Relaxed structures from a DFT study of AlH2Br adsorbed on W(110)

They can include metastable forms and reference structures, such as a clean host or a free molecule. Learned potentials proposed many of the starting structures, and made any amorphous part.

A slab (AlBrH2W64), relaxed in rev-vdW-DF2 with the first 32 atoms held:
68
Lattice="10.9878 0 0 -3.6626 10.3594 0 0 0 25" pbc="T T F"
W 0 0 6
W 2.747 0 6
W 5.494 0 6
W 8.241 0 6
W -0.916 2.59 6
W 1.831 2.59 6
W 4.578 2.59 6
W 7.325 2.59 6
W -1.831 5.18 6
W 0.916 5.18 6
W 3.663 5.18 6
W 6.41 5.18 6
W -2.747 7.769 6
W 0 7.769 6
W 2.747 7.769 6
W 5.494 7.769 6
W 0.916 1.295 8.243
W 3.663 1.295 8.243
W 6.41 1.295 8.243
W 9.156 1.295 8.243
W 0 3.885 8.243
W 2.747 3.885 8.243
W 5.494 3.885 8.243
W 8.241 3.885 8.243
W -0.916 6.475 8.243
W 1.831 6.475 8.243
W 4.578 6.475 8.243
W 7.325 6.475 8.243
W -1.831 9.064 8.243
W 0.916 9.064 8.243
W 3.663 9.064 8.243
W 6.41 9.064 8.243
W -0.002 0.001 10.497
W 2.743 0.004 10.489
W 5.49 0.001 10.49
W 1.823 2.594 10.497
W 4.575 2.589 10.487
W 7.319 2.585 10.489
W 10.06 2.588 10.48
W -1.823 5.18 10.489
W 0.924 5.191 10.469
W 3.668 5.178 10.493
W 6.416 5.174 10.492
W -0.001 7.776 10.489
W 2.746 7.768 10.492
W 5.498 7.764 10.487
W 8.24 7.768 10.486
W 4.572 10.351 10.477
W -0.92 6.484 12.65
W 1.841 6.483 12.639
W 0.927 1.272 12.685
W 3.65 1.29 12.659
W 6.405 1.309 12.66
W 9.13 1.268 12.686
W 0.027 3.92 12.713
W 2.765 3.879 12.655
W 5.494 3.887 12.662
W 8.224 3.879 12.692
W 4.591 6.485 12.655
W 7.335 6.467 12.663
W 6.421 9.044 12.674
W -1.816 9.053 12.655
W 0.919 9.068 12.658
W 3.663 9.08 12.651
H 10.364 0.349 13.805
H 0.324 3.824 14.512
Al 9.792 2.885 14.768
Br 9.737 2.519 16.999

A slab (AlBrH2W64), relaxed in rev-vdW-DF2 with the first 32 atoms held:
68
Lattice="10.9878 0 0 -3.6626 10.3594 0 0 0 25" pbc="T T F"
W 0 0 6
W 2.747 0 6
W 5.494 0 6
W 8.241 0 6
W -0.916 2.59 6
W 1.831 2.59 6
W 4.578 2.59 6
W 7.325 2.59 6
W -1.831 5.18 6
W 0.916 5.18 6
W 3.663 5.18 6
W 6.41 5.18 6
W -2.747 7.769 6
W 0 7.769 6
W 2.747 7.769 6
W 5.494 7.769 6
W 0.916 1.295 8.243
W 3.663 1.295 8.243
W 6.41 1.295 8.243
W 9.156 1.295 8.243
W 0 3.885 8.243
W 2.747 3.885 8.243
W 5.494 3.885 8.243
W 8.241 3.885 8.243
W -0.916 6.475 8.243
W 1.831 6.475 8.243
W 4.578 6.475 8.243
W 7.325 6.475 8.243
W -1.831 9.064 8.243
W 0.916 9.064 8.243
W 3.663 9.064 8.243
W 6.41 9.064 8.243
W 2.747 0.001 10.486
W 5.491 0.005 10.49
W 8.241 0 10.494
W 1.823 2.595 10.498
W 4.575 2.592 10.485
W 7.319 2.591 10.49
W 10.063 2.579 10.472
W -1.829 5.17 10.491
W 0.907 5.186 10.468
W 3.655 5.186 10.498
W 6.409 5.18 10.486
W -2.741 7.766 10.49
W 0.01 7.77 10.491
W 2.754 7.782 10.472
W 5.499 7.766 10.494
W -3.658 10.355 10.494
W 9.155 1.294 12.645
W 2.775 3.865 12.649
W 3.663 9.066 12.645
W 0.922 1.277 12.656
W 3.661 1.295 12.658
W 6.406 1.298 12.654
W -0.004 3.866 12.729
W 5.493 3.887 12.658
W 8.234 3.892 12.653
W -0.926 6.482 12.678
W 1.848 6.485 12.729
W 4.597 6.475 12.656
W 7.332 6.476 12.663
W -1.83 9.057 12.663
W 0.907 9.068 12.653
W 6.413 9.062 12.658
H 0.298 3.63 14.513
H 2.171 6.279 14.513
Al 0.59 5.41 14.801
Br 0.379 5.559 17.05

A slab (AlBrH2W64), relaxed in rev-vdW-DF2 with the first 32 atoms held:
68
Lattice="10.9878 0 0 -3.6626 10.3594 0 0 0 25" pbc="T T F"
W 0 0 6
W 2.747 0 6
W 5.494 0 6
W 8.241 0 6
W -0.916 2.59 6
W 1.831 2.59 6
W 4.578 2.59 6
W 7.325 2.59 6
W -1.831 5.18 6
W 0.916 5.18 6
W 3.663 5.18 6
W 6.41 5.18 6
W -2.747 7.769 6
W 0 7.769 6
W 2.747 7.769 6
W 5.494 7.769 6
W 0.916 1.295 8.243
W 3.663 1.295 8.243
W 6.41 1.295 8.243
W 9.156 1.295 8.243
W 0 3.885 8.243
W 2.747 3.885 8.243
W 5.494 3.885 8.243
W 8.241 3.885 8.243
W -0.916 6.475 8.243
W 1.831 6.475 8.243
W 4.578 6.475 8.243
W 7.325 6.475 8.243
W -1.831 9.064 8.243
W 0.916 9.064 8.243
W 3.663 9.064 8.243
W 6.41 9.064 8.243
W 2.741 0.003 10.493
W 5.487 0.002 10.493
W 10.978 0.008 10.496
W 1.831 2.59 10.49
W 4.575 2.593 10.489
W 7.331 2.578 10.491
W 10.065 2.604 10.486
W -1.822 5.194 10.476
W 0.93 5.189 10.472
W 3.667 5.178 10.488
W 6.423 5.171 10.498
W -2.749 7.774 10.488
W -0.002 7.774 10.493
W 2.748 7.771 10.493
W 5.498 7.762 10.484
W 4.574 10.342 10.468
W 6.386 1.289 12.638
W 0.032 3.913 12.642
W 3.656 9.055 12.637
W 9.145 1.244 12.713
W 0.916 1.31 12.676
W 3.651 1.294 12.66
W 2.753 3.881 12.665
W 5.485 3.884 12.663
W 8.218 3.921 12.745
W -0.924 6.484 12.653
W 1.823 6.462 12.652
W 4.577 6.468 12.655
W 7.316 6.492 12.663
W 6.417 9.04 12.656
W -1.835 9.076 12.659
W 0.911 9.059 12.664
H 9.004 1.205 14.539
H 8.074 3.853 14.563
Al 9.63 2.868 14.765
Br -0.764 3.03 16.942

A slab (AlBrH2W64), relaxed in rev-vdW-DF2 with the first 32 atoms held:
68
Lattice="10.9878 0 0 -3.6626 10.3594 0 0 0 25" pbc="T T F"
W 0 0 6
W 2.747 0 6
W 5.494 0 6
W 8.241 0 6
W -0.916 2.59 6
W 1.831 2.59 6
W 4.578 2.59 6
W 7.325 2.59 6
W -1.831 5.18 6
W 0.916 5.18 6
W 3.663 5.18 6
W 6.41 5.18 6
W -2.747 7.769 6
W 0 7.769 6
W 2.747 7.769 6
W 5.494 7.769 6
W 0.916 1.295 8.243
W 3.663 1.295 8.243
W 6.41 1.295 8.243
W 9.156 1.295 8.243
W 0 3.885 8.243
W 2.747 3.885 8.243
W 5.494 3.885 8.243
W 8.241 3.885 8.243
W -0.916 6.475 8.243
W 1.831 6.475 8.243
W 4.578 6.475 8.243
W 7.325 6.475 8.243
W -1.831 9.064 8.243
W 0.916 9.064 8.243
W 3.663 9.064 8.243
W 6.41 9.064 8.243
W 2.737 0.006 10.498
W 5.484 0.007 10.488
W 8.233 0.001 10.486
W -0.912 2.585 10.493
W 1.835 2.587 10.476
W 4.569 2.597 10.498
W 7.326 2.589 10.486
W -1.823 5.174 10.495
W 0.921 5.177 10.493
W 3.667 5.196 10.47
W 6.417 5.176 10.496
W -2.741 7.764 10.496
W 0 7.768 10.486
W 2.743 7.776 10.486
W 5.494 7.769 10.495
W 7.311 10.349 10.47
W 6.426 1.3 12.65
W 5.524 3.898 12.645
W 4.584 6.487 12.647
W -1.835 9.031 12.645
W 6.399 9.054 12.647
W 0.872 1.253 12.701
W 3.7 1.267 12.711
W 9.133 1.292 12.651
W -0.004 3.887 12.683
W 2.771 3.939 12.701
W 8.256 3.885 12.668
W -0.912 6.459 12.668
W 1.826 6.496 12.651
W 7.33 6.471 12.667
W 0.915 9.046 12.65
W 3.656 9.068 12.655
H 0.981 0.985 14.519
H 3.068 3.923 14.518
Al 2.004 2.468 14.678
Br 3.844 1.165 15.524
